Relaxed structures: Fm-3m TiN(100) on Pnma Nd2S3(101)

8 cells of TiN(100) on 1 of Nd2S3(101), with [001] along [010]; the film is strained by +2.3% and −4.5% in the plane and +0.7% along its normal. The learned potential PET-MAD placed the film on the substrate, for up to three pairs of terminations. DFT then relaxed up to 6 Å on each side of the interface, with the rest of the substrate held and the rest of the film rigid, and the same atoms of each slab alone.

The interface (48 N, 32 Nd, 48 S and 48 Ti atoms), relaxed in r2SCAN+rVV10:
176
Lattice="4.0437 0 0 0 17.3179 0 0 0 53.76" pbc="T T F"
Nd 1.009 9.821 6.787
S 3.032 11.866 7.003
S 3.033 7.912 7.053
S 3.034 4.715 7.945
Nd 1.013 2.804 8.611
Nd 1.013 6.623 9.028
Nd 1.01 12.854 8.978
S 1.014 15.518 9.177
S 3.037 1.199 9.534
S 1.012 9.787 9.565
S 3.034 12.823 10.936
S 1.012 4.17 11.068
S 3.035 7.074 11.073
Nd 3.036 15.897 11.085
Nd 3.034 9.918 11.597
Nd 3.035 2.452 12.22
S 1.014 0.459 12.343
S 1.011 14.789 13.21
Nd 1.011 6.345 13.3
S 1.011 11.043 13.303
S 3.033 8.331 14.103
Nd 3.033 13.03 14.106
S 3.033 4.585 14.197
S 3.033 1.567 15.01
Nd 1.011 16.87 15.191
Nd 1.011 9.454 15.786
Nd 1.011 3.438 16.054
S 1.011 12.302 16.165
S 3.033 15.221 16.277
S 1.011 6.503 16.401
S 3.033 9.642 17.751
S 1.011 0.924 17.875
S 3.033 3.843 17.987
Nd 3.033 12.707 18.097
Nd 3.033 6.691 18.366
Nd 3.033 16.593 18.961
S 1.011 14.578 19.141
Nd 1.011 3.116 20.045
S 1.011 7.814 20.048
S 1.011 11.56 19.955
S 3.033 5.102 20.848
S 3.033 1.356 20.942
Nd 3.033 9.801 20.851
S 3.033 15.656 21.755
Nd 1.011 13.641 21.936
Nd 1.011 6.225 22.531
Nd 1.011 0.209 22.799
S 1.011 9.073 22.91
S 3.033 11.992 23.022
S 1.011 3.274 23.145
S 3.033 6.413 24.496
S 1.011 15.013 24.62
S 3.033 0.614 24.732
Nd 3.033 9.478 24.842
Nd 3.033 3.462 25.111
Nd 3.033 13.364 25.706
S 1.011 11.349 25.886
S 1.011 8.331 26.7
S 1.011 4.585 26.793
Nd 1.011 17.204 26.79
S 3.033 1.873 27.593
Nd 3.033 6.572 27.596
S 3.033 15.445 27.687
S 3.034 12.44 28.528
Nd 1.012 10.485 28.634
Nd 1.011 3.036 29.167
Nd 1.012 14.338 29.739
S 1.012 0.1 29.786
S 1.01 5.902 29.76
S 3.034 8.765 29.819
S 3.033 3.181 31.091
S 1.012 11.76 31.311
S 3.034 14.754 31.637
Nd 3.034 0.083 31.656
Nd 3.032 6.393 31.73
Nd 3.034 10.158 32.174
S 1.013 8.315 33.032
S 1.007 5.046 33.508
S 1.012 0.968 33.551
Nd 3.021 3.161 33.764
N 3.048 4.745 36.148
N 3.049 9.129 36.13
N 1.028 11.301 36.134
Ti 1.029 0.425 36.212
N 3.051 0.462 36.221
N 1.031 2.631 36.219
Ti 1.025 4.877 36.238
N 1.027 6.959 36.206
Ti 1.027 9.056 36.24
N 3.05 13.441 36.159
N 1.028 15.602 36.152
Ti 3.049 6.991 36.31
Ti 3.05 11.28 36.315
Ti 1.028 13.494 36.307
Ti 3.05 15.644 36.31
Ti 3.053 2.523 36.499
N 1.029 0.463 38.324
N 1.028 4.794 38.321
Ti 3.049 4.787 38.33
N 3.049 6.968 38.317
N 1.028 9.112 38.289
Ti 3.05 9.154 38.324
Ti 1.028 11.278 38.324
N 3.05 11.295 38.309
N 1.028 13.454 38.309
Ti 3.05 13.45 38.34
Ti 1.028 15.627 38.349
N 3.05 15.606 38.321
Ti 3.05 0.43 38.382
N 3.051 2.614 38.417
Ti 1.03 2.66 38.386
Ti 1.028 6.929 38.354
Ti 1.028 0.463 40.438
Ti 1.028 4.808 40.43
Ti 3.05 6.957 40.42
Ti 1.028 9.132 40.411
Ti 3.05 11.281 40.418
Ti 1.028 13.449 40.416
Ti 3.05 15.614 40.427
N 3.05 0.458 40.506
N 1.028 2.631 40.51
Ti 3.05 2.631 40.462
N 3.05 4.804 40.493
N 1.028 6.969 40.49
N 3.05 9.118 40.478
N 1.028 11.289 40.476
N 3.05 13.452 40.482
N 1.028 15.618 40.49
N 1.029 0.465 42.586
Ti 3.05 0.466 42.619
Ti 1.028 2.631 42.619
N 3.051 2.63 42.586
N 1.029 4.795 42.586
Ti 3.05 4.796 42.619
Ti 1.028 6.96 42.619
N 3.051 6.96 42.586
N 1.029 9.124 42.586
Ti 3.05 9.125 42.619
Ti 1.028 11.29 42.619
N 3.051 11.289 42.586
N 1.029 13.454 42.586
Ti 3.05 13.455 42.619
Ti 1.028 15.619 42.619
N 3.051 15.619 42.586
Ti 1.026 0.464 44.706
N 3.049 0.464 44.728
N 1.027 2.628 44.728
Ti 3.048 2.628 44.706
Ti 1.026 4.793 44.706
N 3.049 4.793 44.728
N 1.027 6.958 44.728
Ti 3.048 6.958 44.706
Ti 1.026 9.123 44.706
N 3.049 9.123 44.728
N 1.027 11.287 44.728
Ti 3.048 11.287 44.706
Ti 1.026 13.452 44.706
N 3.049 13.452 44.728
N 1.027 15.617 44.728
Ti 3.048 15.617 44.706
Ti 3.05 0.462 46.721
Ti 1.028 2.627 46.721
Ti 3.05 4.792 46.721
Ti 1.028 6.956 46.721
Ti 3.05 9.121 46.721
Ti 1.028 11.286 46.721
Ti 3.05 13.451 46.721
Ti 1.028 15.615 46.721
N 1.028 0.467 46.924
N 3.05 2.632 46.924
N 1.028 4.796 46.924
N 3.05 6.961 46.924
N 1.028 9.126 46.924
N 3.05 11.291 46.924
N 1.028 13.455 46.924
N 3.05 15.62 46.924

The strained slab of Fm-3m TiN(100) alone (48 N and 48 Ti atoms), relaxed in r2SCAN+rVV10:
96
Lattice="4.0437 0 0 0 17.3179 0 0 0 24" pbc="T T F"
N 3.053 0.481 6.614
N 1.031 2.646 6.614
N 3.053 4.811 6.614
N 1.031 6.976 6.614
N 3.053 9.14 6.614
N 1.031 11.305 6.614
N 3.053 13.47 6.614
N 1.031 15.634 6.614
Ti 1.031 0.481 6.794
Ti 3.053 2.646 6.794
Ti 1.031 4.811 6.794
Ti 3.053 6.975 6.794
Ti 1.031 9.14 6.794
Ti 3.053 11.305 6.794
Ti 1.031 13.47 6.794
Ti 3.053 15.634 6.794
N 1.031 0.481 8.789
Ti 3.053 0.482 8.817
Ti 1.031 2.645 8.817
N 3.053 2.647 8.789
N 1.031 4.81 8.789
Ti 3.053 4.812 8.817
Ti 1.031 6.974 8.817
N 3.053 6.976 8.789
N 1.031 9.139 8.789
Ti 3.053 9.141 8.817
Ti 1.031 11.304 8.817
N 3.053 11.306 8.789
N 1.031 13.469 8.789
Ti 3.053 13.47 8.817
Ti 1.031 15.634 8.817
N 3.053 15.635 8.789
Ti 1.031 0.482 10.889
Ti 3.053 2.646 10.889
Ti 1.031 4.812 10.889
Ti 3.053 6.976 10.889
Ti 1.031 9.142 10.889
Ti 3.053 11.305 10.889
Ti 1.031 13.471 10.889
Ti 3.053 15.635 10.889
N 3.053 0.482 10.952
N 1.031 2.647 10.952
N 3.053 4.811 10.952
N 1.031 6.977 10.952
N 3.053 9.14 10.952
N 1.031 11.306 10.952
N 3.053 13.47 10.952
N 1.031 15.636 10.952
N 1.032 0.481 13.049
N 3.053 2.646 13.049
N 1.032 4.811 13.049
N 3.053 6.976 13.049
N 1.032 9.14 13.049
N 3.053 11.305 13.049
N 1.032 13.47 13.049
N 3.053 15.635 13.049
Ti 3.053 0.482 13.081
Ti 1.031 2.647 13.081
Ti 3.053 4.812 13.081
Ti 1.031 6.976 13.081
Ti 3.053 9.141 13.081
Ti 1.031 11.306 13.081
Ti 3.053 13.471 13.081
Ti 1.031 15.635 13.081
Ti 1.029 0.48 15.168
N 3.052 0.48 15.19
N 1.03 2.644 15.19
Ti 3.051 2.644 15.168
Ti 1.029 4.809 15.168
N 3.052 4.809 15.19
N 1.03 6.974 15.19
Ti 3.051 6.974 15.168
Ti 1.029 9.139 15.168
N 3.052 9.139 15.19
N 1.03 11.303 15.19
Ti 3.051 11.303 15.168
Ti 1.029 13.468 15.168
N 3.052 13.468 15.19
N 1.03 15.633 15.19
Ti 3.051 15.633 15.168
Ti 3.053 0.478 17.184
Ti 1.031 2.643 17.184
Ti 3.053 4.808 17.184
Ti 1.031 6.973 17.184
Ti 3.053 9.137 17.184
Ti 1.031 11.302 17.184
Ti 3.053 13.467 17.184
Ti 1.031 15.632 17.184
N 1.031 0.483 17.386
N 3.053 2.648 17.386
N 1.031 4.812 17.386
N 3.053 6.977 17.386
N 1.031 9.142 17.386
N 3.053 11.307 17.386
N 1.031 13.471 17.386
N 3.053 15.636 17.386
